Relaxed surfaces of BaNb2P2O11 (R-3m)

Miller indices refer to the conventional cell with roughly a = 5.4 Å, c = 29.6 Å. A slab's termination, or an adsorbate's site, needn't be the most stable one. Unless it was free, the lattice is the bulk crystal's, which may come from another functional.

A (0001) slab (4 Ba, 8 Nb, 44 O and 8 P atoms), relaxed in r2SCAN:
64
Lattice="5.296 0 0 0 9.173 0 0 0 35.1972" pbc="T T F"
Ba 0 9.099 8.278
O 2.648 1.192 8.352
O 0 6.504 8.372
P 0 6.164 9.842
P 2.648 1.397 9.865
O 2.648 2.866 10.338
O 1.245 5.377 10.299
O 4.051 5.377 10.299
O 1.378 0.703 10.405
O 3.918 0.703 10.405
O 0 7.534 10.582
Nb 2.648 4.546 11.485
Nb 0 9.129 11.845
O 0 1.628 12.652
O 1.334 3.896 12.695
O 3.962 3.896 12.695
O 2.648 6.15 12.663
O 1.333 8.461 12.913
O 3.963 8.461 12.913
Nb 0 3.121 13.782
Nb 2.648 7.501 13.902
O 1.388 2.209 15.024
O 3.908 2.209 15.024
O 2.648 0.012 15.212
O 0 4.616 15.182
O 1.257 6.776 15.184
O 4.039 6.776 15.184
P 2.648 1.507 15.603
P 0 6.059 15.746
O 2.648 1.618 17.113
O 0 6.067 17.241
Ba 0 2.954 17.544
Ba 2.648 7.748 17.653
O 2.648 4.635 17.956
O 0 9.084 18.084
P 2.648 4.643 19.451
P 0 0.022 19.595
O 0 1.517 19.985
O 1.391 3.926 20.013
O 3.905 3.926 20.013
O 2.648 6.086 20.015
O 1.26 8.493 20.174
O 4.036 8.493 20.174
Nb 0 3.2 21.296
Nb 2.648 7.581 21.415
O 1.315 2.241 22.284
O 3.981 2.241 22.284
O 0 4.552 22.534
O 1.314 6.806 22.502
O 3.982 6.806 22.502
O 2.648 9.074 22.546
Nb 2.648 1.572 23.352
Nb 0 6.155 23.712
O 2.648 3.168 24.615
O 1.27 0.825 24.792
O 4.026 0.825 24.792
O 1.403 5.325 24.899
O 3.893 5.325 24.899
O 0 7.835 24.859
P 0 0.132 25.332
P 2.648 4.537 25.355
O 0 0.337 26.845
O 2.648 4.198 26.826
Ba 2.648 1.602 26.919

A (0001) slab (2 Ba, 4 Nb, 22 O and 4 P atoms), relaxed in r2SCAN with the first 19 atoms held:
32
Lattice="5.296 0 0 -2.648 4.5865 0 0 0 34.7794" pbc="T T F"
O 0 1.529 12.749
O -1.324 3.822 12.749
O 1.324 3.822 12.749
Nb 0 3.058 13.844
O 2.648 0.075 15.136
O 1.389 2.256 15.136
O 3.907 2.256 15.136
P 2.648 1.529 15.676
O 2.648 1.529 17.181
Ba 0 3.058 17.599
O 0 0 18.016
P 0 0 19.521
O 0 1.454 20.061
O -1.389 3.86 20.061
O 1.389 3.86 20.061
Nb 0 3.058 21.353
O 2.648 0 22.448
O -1.324 2.293 22.448
O 1.324 2.293 22.448
Ba 0 0 8.128
O 2.648 1.529 8.186
P 2.648 1.529 9.737
O 1.379 0.796 10.207
O 3.917 0.796 10.207
O 2.648 2.994 10.207
Nb 0 0 11.741
Nb 2.648 1.529 23.612
O 1.237 0.714 24.749
O 4.059 0.714 24.749
O 2.648 3.158 24.749
P 0 0 25.331
O 0 0 26.824

A (1 0 -1 10) slab (5 Ba, 10 Nb, 55 O and 10 P atoms), relaxed in r2SCAN with the first 24 atoms held:
80
Lattice="5.296 0 0 0 18.1051 0 0 0 28.1979" pbc="T T F"
Nb 0 10.962 12.355
O 0 17.913 12.814
O 2.648 1.546 12.927
O 0 5.287 12.879
O 1.324 9.729 12.871
O 3.972 9.729 12.871
O 2.648 14.172 12.862
Nb 2.648 8.497 13.386
O 1.259 7.128 14.047
O 4.037 7.128 14.047
Ba 0 2.613 14.099
P 0 6.225 14.114
O 0 11.666 14.099
P 0 17.107 14.084
O 1.259 16.204 14.151
O 4.037 16.204 14.151
Nb 2.648 14.834 14.812
O 2.648 3.681 15.271
O 2.648 9.16 15.336
O 1.324 13.602 15.327
O 3.972 13.602 15.327
O 0 18.045 15.319
O 0 5.419 15.384
Nb 0 12.37 15.843
O 2.7 1.966 7.576
O 4.336 17.778 7.567
O 5.292 10.494 8.152
O 5.263 15.556 8.549
Nb 2.932 0.677 8.631
P 5.174 17.041 8.674
O 1.345 17.64 8.683
O 1.23 8.477 9.191
O 4.015 8.505 9.184
P 5.281 9.396 9.177
Ba 5.288 13.012 9.248
O 5.217 3.452 9.269
Nb 2.638 7.149 9.922
O 4.428 17.568 9.92
O 1.351 5.807 10.012
O 3.97 5.862 10.051
O 2.641 14.011 10.319
O 2.669 1.487 10.425
Nb 5.287 4.503 10.608
O 5.289 10.184 10.554
O 1.381 3.292 11.642
P 2.646 13.245 11.627
P 2.648 2.442 11.691
O 3.887 3.332 11.671
O 2.626 7.661 11.681
O 1.379 12.356 11.669
O 3.915 12.359 11.666
Ba 2.682 17.191 11.942
Ba 2.682 6.141 16.256
O 3.887 1.895 16.526
P 2.648 2.785 16.507
O 1.379 10.976 16.529
O 3.915 10.973 16.532
O 2.626 15.671 16.517
O 1.381 1.935 16.556
P 2.646 10.087 16.571
Nb 5.287 0.724 17.59
O 5.289 13.148 17.644
O 2.669 3.739 17.773
O 2.641 9.321 17.879
O 3.97 17.47 18.147
O 1.351 17.525 18.186
O 4.428 5.764 18.278
Nb 2.638 16.183 18.276
O 5.217 1.775 18.929
Ba 5.288 10.32 18.95
P 5.281 13.935 19.021
O 4.015 14.827 19.014
O 1.23 14.855 19.007
O 1.345 5.692 19.515
P 5.174 6.291 19.524
Nb 2.932 4.549 19.566
O 5.263 7.776 19.649
O 5.292 12.838 20.046
O 2.7 3.261 20.622
O 4.336 5.554 20.63
